Relaxed structures from a DFT study of these cases:
- the reaction [C2H3O2]* + MoO2Cl2 → Cl* + [C2H3O2]MoO2Cl* at a full inhibitor layer of acetic acid (bound by AcOH + OH* → C2H3O2* + H2O; 4.5 per nm²), less one molecule per cell, on hydroxylated monoclinic ZrO2(-111), with 4.5 bridging OH per nm²
- the reaction O-H* + MoO2Cl2 → O-MoO2Cl* + HCl at a full inhibitor layer of acetic acid (bound by AcOH + OH* → C2H3O2* + H2O; 4.5 per nm²), less one molecule per cell, on hydroxylated monoclinic ZrO2(-111), with 4.5 bridging OH per nm²
- MoO2Cl2 adsorbed on a full inhibitor layer of acetic acid (bound by AcOH + OH* → C2H3O2* + H2O; 4.5 per nm²) on hydroxylated monoclinic ZrO2(-111), with 4.5 bridging OH per nm²
- MoO2Cl2 adsorbed on a full inhibitor layer of acetic acid (bound by AcOH + OH* → C2H3O2* + H2O; 4.5 per nm²), less one molecule per cell, on hydroxylated monoclinic ZrO2(-111), with 4.5 bridging OH per nm²

They can include metastable forms and reference structures, such as a clean host or a free molecule. Learned potentials proposed many of the starting structures, and made any amorphous part.

A slab (C12Cl2H24MoO86Zr36), relaxed in r2SCAN+rVV10 with the first 45 atoms held:
161
Lattice="11.9703 0 0 -4.9808 11.1149 0 0 0 27.5" pbc="T T F"
H 0.136 2.003 6.001
H 6.455 5.707 6.001
H 0.808 9.414 6
H 7.439 2.711 6.131
H 1.79 6.416 6.131
H -3.862 10.115 6.135
O -0.314 2.757 6.399
O 6.005 6.461 6.4
O 0.357 10.167 6.4
O 7.946 3.331 6.665
O 2.297 7.037 6.664
O -3.355 10.739 6.665
O 10.665 0.424 7.316
O 5.014 4.129 7.315
O -0.636 7.834 7.316
O 4.149 0.677 7.63
O 8.146 0.699 7.563
Zr 9.684 2.355 7.648
O -1.501 4.382 7.631
O 2.496 4.404 7.561
Zr 4.033 6.059 7.648
O -3.155 8.109 7.562
O 4.819 8.087 7.63
Zr -1.617 9.764 7.647
Zr 3.741 2.632 8.046
Zr -1.91 6.337 8.046
Zr 4.411 10.042 8.046
Zr 6.226 0.108 8.101
Zr 0.575 3.813 8.1
Zr 6.894 7.518 8.101
O 1.751 2.014 8.175
O 8.07 5.719 8.178
O 2.42 9.424 8.178
Zr 0.501 0.4 8.405
Zr 6.821 4.106 8.405
Zr 1.17 7.811 8.405
O 5.89 2.14 8.743
O 0.24 5.845 8.743
O 6.559 9.55 8.743
O -0.659 2.231 9.026
O 5.661 5.936 9.027
O 0.01 9.641 9.027
O 8.57 3.07 9.241
O 2.919 6.775 9.241
O -2.731 10.48 9.241
O 3.798 3 9.978
O -1.852 6.731 9.985
O 4.459 10.42 9.98
O 6.67 0.181 10.317
O 1.029 3.882 10.314
O 7.346 7.602 10.32
O 0.249 0.313 10.542
O 6.571 4.028 10.545
O 0.912 7.733 10.541
Zr 5.559 2.032 10.849
Zr -0.103 5.743 10.864
Zr 6.209 9.454 10.876
O -1.402 4.167 11.039
O 4.254 0.457 11.108
Zr 6.05 6.056 11.149
O 4.907 7.873 11.053
Zr -0.27 2.324 11.156
Zr 8.621 3.54 11.249
Zr 0.401 9.751 11.175
Zr 2.957 7.243 11.259
Zr -2.684 10.919 11.268
O 9.748 1.736 11.395
O 4.092 5.442 11.397
O -1.544 9.142 11.405
Zr 8.445 0.165 11.583
Zr 2.775 3.889 11.553
Zr -2.856 7.587 11.592
O 1.841 1.821 11.877
O 8.138 5.593 11.869
O 2.442 9.271 11.893
O 7.293 1.986 12.095
O 1.642 5.708 12.097
O -4 9.4 12.097
O 4.54 2.943 12.407
O -1.1 6.623 12.446
O 5.182 10.327 12.435
O -0.168 2.804 13.161
O 6.133 6.501 13.179
O 0.415 10.149 13.273
O 8.94 3.619 13.394
O 3.285 7.317 13.444
O 2.458 3.782 13.625
O -2.311 10.934 13.599
O 8.082 0.065 13.663
O -3.057 7.59 13.718
Zr 7.827 5.422 13.942
Zr 1.531 1.732 13.951
Zr 2.196 9.136 13.995
O 0.207 0.199 14.083
O 6.54 3.896 14.201
Zr 4.532 3.356 14.339
O 0.885 7.588 14.324
Zr 7.718 2.055 14.364
Zr 2.055 5.726 14.416
Zr -1.074 6.942 14.446
Zr -3.724 9.459 14.44
Zr 5.189 10.773 14.453
O 5.722 1.551 14.649
O 0.073 5.184 14.607
O 6.378 8.878 14.556
Zr -1.333 3.602 14.683
Zr 4.971 7.318 14.713
Zr 4.416 0.024 14.799
O 9.798 1.661 14.771
O 4.161 5.311 14.856
O -2.385 5.424 14.978
O 3.285 1.812 15.053
O 3.95 9.171 15.058
O -1.375 9.076 15.435
O 0.63 2.7 15.716
O 6.922 6.397 15.699
O 1.397 10.192 15.791
O 8.153 3.33 16.17
O 2.566 6.958 16.207
O 7.745 0.778 16.263
O 1.999 4.37 16.313
O 8.352 7.937 16.407
O -3.873 10.435 16.415
C 1.337 3.361 16.591
C 7.67 6.916 16.617
C 2.264 10.799 16.556
O 5.892 10.806 16.552
O -1.109 6.879 16.788
O 10.252 3.447 16.869
O 4.654 7.157 16.91
C 9.028 3.246 17.088
C 3.436 6.915 17.132
C 7.035 10.697 17.063
Mo -1.171 8.533 17.288
Cl 3.97 0.097 17.409
H 2.584 9.096 17.804
C 2.697 10.17 17.837
H 7.035 5.358 17.913
C 7.689 6.224 17.939
O 0.369 8.663 17.921
H 1.941 1.893 17.953
C 1.345 2.81 17.973
H 3.729 10.459 18.029
H 8.716 5.93 18.163
H 0.326 2.555 18.258
C 8.604 2.875 18.475
C 3.006 6.557 18.518
H 8.895 1.832 18.625
H 7.526 2.952 18.593
H 3.189 5.486 18.637
H 2.049 10.545 18.634
C -4.842 10.821 18.556
H 1.784 3.515 18.674
H 1.944 6.746 18.652
H 7.374 6.919 18.717
H 11.389 0.438 18.919
H -3.833 11.056 18.88
H 6.859 9.848 18.976
H 9.128 3.482 19.213
H 3.604 7.089 19.257
Cl -2.348 8.605 19.257

A slab (C10Cl2H22MoO85Zr36), relaxed in r2SCAN+rVV10 with the first 45 atoms held:
156
Lattice="11.9703 0 0 -4.9808 11.1149 0 0 0 27.5" pbc="T T F"
H 0.136 2.003 6.001
H 6.455 5.707 6.001
H 0.808 9.414 6
H 7.439 2.711 6.131
H 1.79 6.416 6.131
H -3.862 10.115 6.135
O -0.314 2.757 6.399
O 6.005 6.461 6.4
O 0.357 10.167 6.4
O 7.946 3.331 6.665
O 2.297 7.037 6.664
O -3.355 10.739 6.665
O 10.665 0.424 7.316
O 5.014 4.129 7.315
O -0.636 7.834 7.316
O 4.149 0.677 7.63
O 8.146 0.699 7.563
Zr 9.684 2.355 7.648
O -1.501 4.382 7.631
O 2.496 4.404 7.561
Zr 4.033 6.059 7.648
O -3.155 8.109 7.562
O 4.819 8.087 7.63
Zr -1.617 9.764 7.647
Zr 3.741 2.632 8.046
Zr -1.91 6.337 8.046
Zr 4.411 10.042 8.046
Zr 6.226 0.108 8.101
Zr 0.575 3.813 8.1
Zr 6.894 7.518 8.101
O 1.751 2.014 8.175
O 8.07 5.719 8.178
O 2.42 9.424 8.178
Zr 0.501 0.4 8.405
Zr 6.821 4.106 8.405
Zr 1.17 7.811 8.405
O 5.89 2.14 8.743
O 0.24 5.845 8.743
O 6.559 9.55 8.743
O -0.659 2.231 9.026
O 5.661 5.936 9.027
O 0.01 9.641 9.027
O 8.57 3.07 9.241
O 2.919 6.775 9.241
O -2.731 10.48 9.241
O 3.805 2.999 9.986
O -1.856 6.718 9.987
O 4.464 10.431 9.984
O 6.689 0.2 10.334
O 1.021 3.896 10.312
O 7.344 7.593 10.311
O 0.242 0.312 10.538
O 6.566 4.014 10.534
O 0.912 7.723 10.547
Zr 5.559 2.035 10.854
Zr -0.105 5.755 10.886
Zr 6.21 9.444 10.869
O 4.256 0.463 11.051
Zr -0.268 2.326 11.141
O -1.403 4.171 11.054
Zr 6.049 6.04 11.143
O 4.912 7.87 11.057
Zr 8.627 3.565 11.248
Zr 0.41 9.742 11.168
Zr -2.673 10.939 11.243
Zr 2.963 7.236 11.274
O 9.741 1.758 11.427
O 4.087 5.43 11.383
O -1.543 9.137 11.419
Zr 8.457 0.154 11.601
Zr 2.776 3.882 11.562
Zr -2.857 7.551 11.588
O 1.815 1.857 11.832
O 8.099 5.569 11.874
O 2.479 9.261 11.88
O 7.326 2.03 12.12
O 1.639 5.686 12.111
O -3.984 9.385 12.074
O 4.558 2.933 12.447
O 5.199 10.337 12.435
O -1.138 6.617 12.47
O -0.188 2.768 13.169
O 6.079 6.431 13.169
O 0.479 10.2 13.19
O 3.277 7.303 13.448
O -2.333 11.057 13.43
O 2.432 3.742 13.637
O 8.976 3.789 13.554
O 8.065 0.03 13.698
O -3.184 7.443 13.714
Zr 1.553 1.741 13.932
Zr 7.739 5.518 14.033
Zr 2.226 9.116 14.003
O 0.243 0.2 14.13
O 0.857 7.583 14.178
Zr 7.702 2.039 14.295
Zr -3.645 9.475 14.288
Zr 4.541 3.303 14.398
O 6.566 3.86 14.372
Zr 2.01 5.707 14.401
Zr -1.091 7.113 14.486
O 6.406 8.833 14.495
Zr 5.237 10.709 14.464
O -0.034 5.178 14.591
O 5.771 1.462 14.68
O 9.784 1.61 14.699
Zr -1.284 3.544 14.689
Zr -0.63 11.024 14.7
Zr 4.985 7.31 14.766
O 4.099 5.254 14.857
O -1.597 9.099 14.916
O 3.282 1.748 15.107
O 3.964 9.16 15.083
O 9.452 5.606 15.495
O 0.583 2.674 15.731
O 6.708 6.364 15.659
O 1.178 9.939 15.75
O 2.499 6.968 16.14
O 1.929 4.354 16.336
O -3.843 10.051 16.354
O 7.975 2.272 16.451
H 6.568 5.899 16.494
C 1.297 3.331 16.612
O 5.991 10.707 16.566
O 9.942 3.286 16.768
O 4.546 7.131 16.944
C 0.736 10.289 16.906
O -0.347 10.915 16.944
Cl -0.458 6.997 17.045
C 7.109 10.376 17.045
C 3.321 6.903 17.113
C 8.971 2.555 17.168
Mo 9.172 5.862 17.424
O 7.807 4.872 17.682
O 8.569 7.407 17.662
H 1.837 1.785 17.928
H 2.56 9.781 17.872
C 1.315 2.745 17.982
C 1.511 9.938 18.124
H 0.288 2.552 18.296
H 9.4 0.948 18.425
C 9.036 1.975 18.54
H 1.753 6.457 18.506
C 2.836 6.55 18.481
H 1.096 9.004 18.513
C 7.259 10.308 18.534
H 1.816 3.404 18.686
H 3.295 5.599 18.758
H 6.95 9.303 18.837
H -3.67 10.43 18.823
H 1.392 10.71 18.881
H 8.04 1.941 18.978
H 6.615 11.034 19.028
H 9.719 2.535 19.173
H 3.189 7.294 19.197
Cl -1.727 5.278 19.407

A slab (C10H22O83Zr36), relaxed in r2SCAN+rVV10 with the first 45 atoms held:
151
Lattice="11.9703 0 0 -4.9808 11.1149 0 0 0 27.5" pbc="T T F"
H 0.136 2.003 6.001
H 6.455 5.707 6.001
H 0.808 9.414 6
H 7.439 2.711 6.131
H 1.79 6.416 6.131
H -3.862 10.115 6.135
O -0.314 2.757 6.399
O 6.005 6.461 6.4
O 0.357 10.167 6.4
O 7.946 3.331 6.665
O 2.297 7.037 6.664
O -3.355 10.739 6.665
O 10.665 0.424 7.316
O 5.014 4.129 7.315
O -0.636 7.834 7.316
O 4.149 0.677 7.63
O 8.146 0.699 7.563
Zr 9.684 2.355 7.648
O -1.501 4.382 7.631
O 2.496 4.404 7.561
Zr 4.033 6.059 7.648
O -3.155 8.109 7.562
O 4.819 8.087 7.63
Zr -1.617 9.764 7.647
Zr 3.741 2.632 8.046
Zr -1.91 6.337 8.046
Zr 4.411 10.042 8.046
Zr 6.226 0.108 8.101
Zr 0.575 3.813 8.1
Zr 6.894 7.518 8.101
O 1.751 2.014 8.175
O 8.07 5.719 8.178
O 2.42 9.424 8.178
Zr 0.501 0.4 8.405
Zr 6.821 4.106 8.405
Zr 1.17 7.811 8.405
O 5.89 2.14 8.743
O 0.24 5.845 8.743
O 6.559 9.55 8.743
O -0.659 2.231 9.026
O 5.661 5.936 9.027
O 0.01 9.641 9.027
O 8.57 3.07 9.241
O 2.919 6.775 9.241
O -2.731 10.48 9.241
O 3.801 2.999 9.987
O -1.846 6.723 9.98
O 4.458 10.426 9.987
O 6.685 0.186 10.328
O 1.028 3.896 10.312
O 7.34 7.599 10.31
O 0.242 0.322 10.537
O 6.566 4.014 10.544
O 0.917 7.725 10.546
Zr 5.559 2.03 10.853
Zr -0.088 5.741 10.858
Zr 6.202 9.455 10.872
O -1.404 4.175 11.042
O 4.256 0.461 11.059
O 4.912 7.871 11.06
Zr -0.277 2.335 11.157
Zr 6.054 6.039 11.158
Zr 0.408 9.74 11.167
Zr -2.677 10.948 11.244
Zr 8.622 3.555 11.256
Zr 2.968 7.234 11.276
O 9.741 1.746 11.418
O 4.093 5.429 11.397
O -1.546 9.141 11.418
Zr 8.451 0.152 11.606
Zr 2.78 3.881 11.571
Zr -2.878 7.572 11.554
O 1.809 1.859 11.851
O 8.126 5.575 11.861
O 2.478 9.254 11.894
O 7.307 1.995 12.114
O 1.641 5.69 12.114
O -3.992 9.409 12.062
O 4.553 2.921 12.447
O -1.116 6.63 12.436
O 5.204 10.351 12.447
O -0.194 2.817 13.18
O 6.107 6.454 13.168
O 0.474 10.189 13.203
O -2.336 11.038 13.445
O 8.944 3.671 13.468
O 3.299 7.299 13.471
O 8.075 0.031 13.712
O 2.456 3.755 13.653
O -3.19 7.491 13.653
Zr 1.537 1.756 13.944
Zr 7.825 5.482 14.018
Zr 2.24 9.109 14.013
O 0.249 0.208 14.179
Zr 7.713 2.05 14.301
O 6.563 3.871 14.331
O 0.88 7.592 14.265
Zr -3.632 9.468 14.294
Zr 4.555 3.298 14.399
Zr 2.057 5.717 14.429
Zr -1.114 7.044 14.378
O 6.416 8.851 14.497
Zr 5.231 10.73 14.479
O 5.769 1.464 14.713
Zr -1.313 3.643 14.72
O 0.07 5.223 14.693
Zr -0.634 11.008 14.704
O 9.76 1.625 14.789
Zr 5.046 7.303 14.756
O 4.135 5.26 14.894
O -1.591 9.055 14.985
O 3.276 1.734 15.108
O -2.36 5.5 15.089
O 3.978 9.149 15.097
O 0.588 2.693 15.733
O 6.826 6.388 15.672
O 1.2 9.964 15.772
O 2.448 6.936 16.256
O 7.96 2.637 16.434
O 1.996 4.304 16.397
O -3.871 9.944 16.413
H 6.69 5.933 16.506
C 1.358 3.27 16.617
O 5.98 10.682 16.598
O 10.043 3.353 16.828
O 4.553 7.105 16.944
C 0.782 10.345 16.921
O -0.316 10.943 16.982
C 7.078 10.306 17.08
C 8.966 2.808 17.186
C 3.333 6.898 17.166
H 2.022 1.642 17.762
H 2.658 9.95 17.845
C 1.453 2.562 17.93
C 1.609 10.048 18.125
H 0.452 2.281 18.259
H 1.272 9.093 18.536
H 9.222 1.25 18.561
C 8.879 2.289 18.593
C 2.91 6.59 18.572
C 7.197 10.229 18.578
H 1.96 3.171 18.673
H 1.828 6.546 18.656
H 3.327 5.616 18.836
H 6.845 9.238 18.879
H -3.737 10.332 18.891
H 1.467 10.816 18.883
H 7.852 2.3 18.951
H 6.562 10.972 19.057
H 9.535 2.848 19.257
H 3.329 7.323 19.261

A slab (C10Cl2H22MoO85Zr36), relaxed in r2SCAN+rVV10 with the first 45 atoms held:
156
Lattice="11.9703 0 0 -4.9808 11.1149 0 0 0 27.5" pbc="T T F"
H 0.136 2.003 6.001
H 6.455 5.707 6.001
H 0.808 9.414 6
H 7.439 2.711 6.131
H 1.79 6.416 6.131
H -3.862 10.115 6.135
O -0.314 2.757 6.399
O 6.005 6.461 6.4
O 0.357 10.167 6.4
O 7.946 3.331 6.665
O 2.297 7.037 6.664
O -3.355 10.739 6.665
O 10.665 0.424 7.316
O 5.014 4.129 7.315
O -0.636 7.834 7.316
O 4.149 0.677 7.63
O 8.146 0.699 7.563
Zr 9.684 2.355 7.648
O -1.501 4.382 7.631
O 2.496 4.404 7.561
Zr 4.033 6.059 7.648
O -3.155 8.109 7.562
O 4.819 8.087 7.63
Zr -1.617 9.764 7.647
Zr 3.741 2.632 8.046
Zr -1.91 6.337 8.046
Zr 4.411 10.042 8.046
Zr 6.226 0.108 8.101
Zr 0.575 3.813 8.1
Zr 6.894 7.518 8.101
O 1.751 2.014 8.175
O 8.07 5.719 8.178
O 2.42 9.424 8.178
Zr 0.501 0.4 8.405
Zr 6.821 4.106 8.405
Zr 1.17 7.811 8.405
O 5.89 2.14 8.743
O 0.24 5.845 8.743
O 6.559 9.55 8.743
O -0.659 2.231 9.026
O 5.661 5.936 9.027
O 0.01 9.641 9.027
O 8.57 3.07 9.241
O 2.919 6.775 9.241
O -2.731 10.48 9.241
O 3.798 3.008 9.994
O -1.841 6.726 9.984
O 4.471 10.431 9.98
O 6.682 0.193 10.333
O 1.033 3.905 10.327
O 7.344 7.605 10.308
O 0.242 0.321 10.537
O 6.562 4.014 10.54
O 0.913 7.72 10.55
Zr 5.528 2.05 10.879
Zr -0.089 5.749 10.879
Zr 6.211 9.448 10.869
O 4.248 0.46 11.042
O -1.401 4.173 11.025
O 4.907 7.872 11.037
Zr -0.268 2.337 11.15
Zr 6.044 6.048 11.136
Zr 8.636 3.557 11.228
Zr 0.411 9.746 11.166
Zr -2.678 10.955 11.242
Zr 2.965 7.236 11.277
O 9.747 1.743 11.428
O 4.094 5.437 11.399
O -1.545 9.144 11.419
Zr 8.457 0.133 11.582
Zr 2.802 3.876 11.609
Zr -2.855 7.571 11.569
O 1.797 1.873 11.848
O 8.113 5.578 11.822
O 2.475 9.256 11.879
O 7.327 2.003 12.096
O 1.644 5.694 12.138
O -3.989 9.401 12.067
O 5.192 10.309 12.444
O 4.537 2.9 12.493
O -1.138 6.606 12.471
O -0.216 2.82 13.193
O 6.1 6.485 13.165
O 0.486 10.2 13.189
O -2.338 11.068 13.418
O 8.997 3.729 13.459
O 3.289 7.337 13.468
O 8.079 0.025 13.681
O 2.43 3.753 13.686
O -3.188 7.478 13.683
Zr 1.547 1.757 13.941
Zr 7.772 5.472 13.927
Zr 2.23 9.123 14.013
O 0.206 0.232 14.052
Zr 7.687 2.043 14.192
O 6.552 3.864 14.197
O 0.849 7.592 14.241
Zr -3.633 9.509 14.261
Zr 2.022 5.734 14.421
Zr 4.545 3.336 14.543
Zr -1.116 7.087 14.459
Zr 5.232 10.739 14.476
O 6.445 8.853 14.582
O 5.819 1.443 14.704
Zr -1.306 3.591 14.711
O -0.036 5.214 14.673
Zr -0.628 11.033 14.699
O 9.691 1.638 14.817
O 4.117 5.324 14.805
Zr 5.03 7.319 14.769
O -1.6 9.098 14.899
O 3.275 1.717 15.092
O 3.986 9.163 15.081
O 9.403 5.522 15.298
O 0.586 2.693 15.749
O 6.953 6.297 15.714
O 1.187 9.939 15.772
O 2.468 6.958 16.21
O 1.965 4.369 16.308
O -3.766 10.285 16.293
O 7.895 2.834 16.424
O 6.032 10.798 16.536
C 1.384 3.316 16.586
H 6.918 2.994 16.835
O 10.024 3.24 16.891
Mo 8.364 6.37 16.949
O 4.57 7.113 16.901
C 0.664 10.203 16.918
O -0.411 10.841 16.936
C 7.186 10.582 16.997
Cl 5.221 3.376 17.148
C 3.355 6.87 17.123
Cl -1.189 6.986 17.249
C 8.916 2.888 17.282
H 2.175 1.747 17.72
O 7.989 7.827 17.719
C 1.595 2.658 17.903
H 2.42 9.693 18.003
O 8.136 5.153 18.109
C 1.341 9.732 18.154
H 0.633 2.371 18.325
H 0.986 8.716 18.347
C 2.957 6.465 18.504
C -4.612 10.64 18.485
H 8.827 1.313 18.639
H 2.151 3.304 18.575
H 1.879 6.351 18.587
C 8.663 2.396 18.658
H 3.451 5.512 18.708
H -3.564 10.739 18.756
H 11.735 0.326 18.908
H 6.996 9.689 18.88
H 7.637 2.594 18.962
H 1.071 10.361 18.999
H 3.338 7.186 19.227
H 9.366 2.852 19.349

A slab (C10H22O83Zr36), relaxed in r2SCAN+rVV10 with the first 45 atoms held:
151
Lattice="11.9703 0 0 -4.9808 11.1149 0 0 0 27.5" pbc="T T F"
H 0.136 2.003 6.001
H 6.455 5.707 6.001
H 0.808 9.414 6
H 7.439 2.711 6.131
H 1.79 6.416 6.131
H -3.862 10.115 6.135
O -0.314 2.757 6.399
O 6.005 6.461 6.4
O 0.357 10.167 6.4
O 7.946 3.331 6.665
O 2.297 7.037 6.664
O -3.355 10.739 6.665
O 10.665 0.424 7.316
O 5.014 4.129 7.315
O -0.636 7.834 7.316
O 4.149 0.677 7.63
O 8.146 0.699 7.563
Zr 9.684 2.355 7.648
O -1.501 4.382 7.631
O 2.496 4.404 7.561
Zr 4.033 6.059 7.648
O -3.155 8.109 7.562
O 4.819 8.087 7.63
Zr -1.617 9.764 7.647
Zr 3.741 2.632 8.046
Zr -1.91 6.337 8.046
Zr 4.411 10.042 8.046
Zr 6.226 0.108 8.101
Zr 0.575 3.813 8.1
Zr 6.894 7.518 8.101
O 1.751 2.014 8.175
O 8.07 5.719 8.178
O 2.42 9.424 8.178
Zr 0.501 0.4 8.405
Zr 6.821 4.106 8.405
Zr 1.17 7.811 8.405
O 5.89 2.14 8.743
O 0.24 5.845 8.743
O 6.559 9.55 8.743
O -0.659 2.231 9.026
O 5.661 5.936 9.027
O 0.01 9.641 9.027
O 8.57 3.07 9.241
O 2.919 6.775 9.241
O -2.731 10.48 9.241
O 3.801 2.999 9.987
O -1.846 6.723 9.98
O 4.458 10.426 9.987
O 6.685 0.186 10.328
O 1.028 3.896 10.312
O 7.34 7.599 10.309
O 0.242 0.322 10.537
O 6.566 4.014 10.544
O 0.917 7.725 10.546
Zr 5.559 2.03 10.853
Zr -0.088 5.742 10.858
Zr 6.201 9.455 10.872
O -1.404 4.176 11.042
O 4.256 0.46 11.059
O 4.912 7.871 11.061
Zr -0.277 2.335 11.157
Zr 6.054 6.04 11.157
Zr 0.408 9.741 11.167
Zr -2.678 10.948 11.243
Zr 8.621 3.555 11.255
Zr 2.968 7.233 11.275
O 9.74 1.746 11.416
O 4.093 5.429 11.396
O -1.547 9.141 11.417
Zr 8.452 0.152 11.606
Zr 2.78 3.881 11.572
Zr -2.878 7.573 11.555
O 1.809 1.859 11.851
O 8.127 5.575 11.861
O 2.478 9.254 11.894
O 7.307 1.995 12.114
O 1.641 5.69 12.113
O -3.992 9.41 12.062
O 4.553 2.921 12.447
O -1.115 6.631 12.436
O 5.204 10.352 12.448
O -0.194 2.816 13.179
O 6.107 6.454 13.168
O 0.474 10.189 13.203
O -2.336 11.038 13.445
O 8.945 3.67 13.467
O 3.299 7.299 13.472
O 8.075 0.032 13.711
O 2.456 3.755 13.654
O -3.19 7.491 13.653
Zr 1.537 1.756 13.943
Zr 7.825 5.481 14.017
Zr 2.239 9.109 14.012
O 0.248 0.208 14.181
Zr 7.713 2.051 14.301
O 6.562 3.872 14.326
O 0.881 7.591 14.267
Zr -3.631 9.468 14.294
Zr 4.554 3.298 14.399
Zr 2.058 5.717 14.432
Zr -1.113 7.044 14.378
O 6.415 8.851 14.496
Zr 5.231 10.73 14.48
O 5.769 1.465 14.715
Zr -1.314 3.643 14.72
O 0.07 5.222 14.693
Zr -0.634 11.008 14.705
O 9.758 1.626 14.793
Zr 5.047 7.303 14.755
O 4.135 5.26 14.896
O -1.59 9.056 14.985
O 3.275 1.734 15.107
O -2.36 5.5 15.088
O 3.978 9.15 15.097
O 0.587 2.693 15.732
O 6.827 6.387 15.672
O 1.198 9.965 15.771
O 2.446 6.934 16.26
O 7.956 2.658 16.432
O 1.996 4.303 16.397
O -3.87 9.943 16.411
H 6.69 5.935 16.508
C 1.355 3.271 16.617
O 5.982 10.681 16.598
O 10.044 3.359 16.829
O 4.554 7.109 16.94
C 0.782 10.348 16.921
O -0.316 10.945 16.982
C 7.082 10.312 17.079
C 8.956 2.84 17.189
C 3.334 6.902 17.167
H 2.026 1.653 17.77
H 2.66 9.958 17.845
C 1.443 2.565 17.932
C 1.611 10.054 18.124
H 0.442 2.272 18.25
H 1.277 9.099 18.536
H 9.189 1.336 18.632
C 8.844 2.375 18.613
C 2.916 6.592 18.574
C 7.212 10.255 18.577
H 1.934 3.18 18.681
H 1.835 6.635 18.682
H 3.247 5.574 18.791
H 6.936 9.243 18.887
H -3.729 10.43 18.882
H 1.467 10.822 18.881
H 7.81 2.398 18.952
H 6.531 10.956 19.054
H 9.486 2.962 19.266
H 3.412 7.26 19.277

A slab (C10Cl2H22MoO85Zr36), relaxed in r2SCAN+rVV10 with the first 45 atoms held:
156
Lattice="11.9703 0 0 -4.9808 11.1149 0 0 0 27.5" pbc="T T F"
H 0.136 2.003 6.001
H 6.455 5.707 6.001
H 0.808 9.414 6
H 7.439 2.711 6.131
H 1.79 6.416 6.131
H -3.862 10.115 6.135
O -0.314 2.757 6.399
O 6.005 6.461 6.4
O 0.357 10.167 6.4
O 7.946 3.331 6.665
O 2.297 7.037 6.664
O -3.355 10.739 6.665
O 10.665 0.424 7.316
O 5.014 4.129 7.315
O -0.636 7.834 7.316
O 4.149 0.677 7.63
O 8.146 0.699 7.563
Zr 9.684 2.355 7.648
O -1.501 4.382 7.631
O 2.496 4.404 7.561
Zr 4.033 6.059 7.648
O -3.155 8.109 7.562
O 4.819 8.087 7.63
Zr -1.617 9.764 7.647
Zr 3.741 2.632 8.046
Zr -1.91 6.337 8.046
Zr 4.411 10.042 8.046
Zr 6.226 0.108 8.101
Zr 0.575 3.813 8.1
Zr 6.894 7.518 8.101
O 1.751 2.014 8.175
O 8.07 5.719 8.178
O 2.42 9.424 8.178
Zr 0.501 0.4 8.405
Zr 6.821 4.106 8.405
Zr 1.17 7.811 8.405
O 5.89 2.14 8.743
O 0.24 5.845 8.743
O 6.559 9.55 8.743
O -0.659 2.231 9.026
O 5.661 5.936 9.027
O 0.01 9.641 9.027
O 8.57 3.07 9.241
O 2.919 6.775 9.241
O -2.731 10.48 9.241
O 3.798 2.99 9.992
O -1.844 6.721 9.981
O 4.453 10.422 9.986
O 6.679 0.184 10.333
O 1.032 3.898 10.316
O 7.339 7.596 10.305
O 0.239 0.319 10.535
O 6.568 4.014 10.545
O 0.917 7.727 10.543
Zr 5.548 2.038 10.87
Zr -0.085 5.74 10.859
Zr 6.2 9.452 10.869
O -1.405 4.181 11.042
O 4.259 0.453 11.086
Zr -0.275 2.336 11.147
O 4.91 7.873 11.063
Zr 6.055 6.038 11.154
Zr 0.403 9.742 11.17
Zr -2.682 10.94 11.244
Zr 8.621 3.553 11.253
Zr 2.967 7.231 11.27
O 9.738 1.746 11.406
O 4.091 5.433 11.386
O -1.546 9.137 11.409
Zr 8.45 0.156 11.602
Zr 2.794 3.878 11.587
Zr -2.877 7.569 11.554
O 1.809 1.85 11.846
O 8.132 5.576 11.858
O 2.462 9.256 11.9
O 7.306 1.989 12.117
O 1.643 5.698 12.119
O -3.997 9.404 12.053
O -1.095 6.65 12.442
O 5.198 10.357 12.441
O 4.565 2.929 12.468
O -0.203 2.813 13.159
O 6.107 6.443 13.16
O 0.46 10.149 13.255
O -2.346 11.002 13.439
O 8.933 3.664 13.459
O 3.287 7.313 13.465
O -3.187 7.494 13.649
O 8.065 0.018 13.714
O 2.444 3.752 13.651
Zr 1.521 1.752 13.93
Zr 7.817 5.472 14.013
Zr 2.236 9.101 14.007
O 0.246 0.194 14.201
Zr 7.701 2.039 14.3
O 6.568 3.854 14.343
Zr -3.644 9.452 14.296
Zr 2.06 5.708 14.431
Zr -1.112 7.045 14.388
O 0.891 7.606 14.363
O 6.389 8.842 14.447
Zr 4.547 3.305 14.466
Zr 5.228 10.723 14.471
O 5.766 1.423 14.734
Zr -1.324 3.647 14.694
O 0.069 5.217 14.687
Zr 5.045 7.294 14.746
Zr -0.664 10.996 14.717
O 9.759 1.617 14.767
O 4.136 5.277 14.835
O 3.262 1.709 15.02
O -1.589 9.057 15.006
O -2.36 5.51 15.061
O 3.958 9.144 15.12
O 0.549 2.674 15.706
O 6.831 6.388 15.656
O 1.245 10.109 15.949
O 2.502 6.819 16.29
O 1.995 4.246 16.362
O -3.935 9.811 16.407
O 7.974 2.526 16.453
H 6.679 5.937 16.492
C 1.21 3.331 16.625
O 5.951 10.625 16.599
O 9.997 3.397 16.763
O 4.872 3.116 16.873
O 4.612 7.016 16.93
C 9.034 2.672 17.135
C 7.038 10.213 17.084
C 1.707 10.448 17.069
C 3.418 6.694 17.163
H 3.462 9.298 17.265
Cl 3.703 0.055 17.451
O 6.46 0.472 17.611
C 2.577 9.542 17.858
C 0.932 2.903 18.024
H 2.022 8.617 18.02
H 1.275 1.874 18.15
Mo 5.228 1.967 18.078
H 9.9 1.09 18.153
H -0.149 2.914 18.162
C 9.222 1.911 18.41
C 3.076 6.163 18.519
H 3.419 5.125 18.553
C 7.188 10.152 18.577
H 1.428 3.545 18.744
H 2.002 6.173 18.688
H 8.295 1.505 18.795
H 2.853 9.998 18.803
H 7.054 9.11 18.88
H -3.774 10.447 18.864
O 6.423 2.684 19.024
H 6.441 10.761 19.081
H 9.706 2.536 19.158
H 3.609 6.716 19.292
Cl 3.679 2.222 19.759
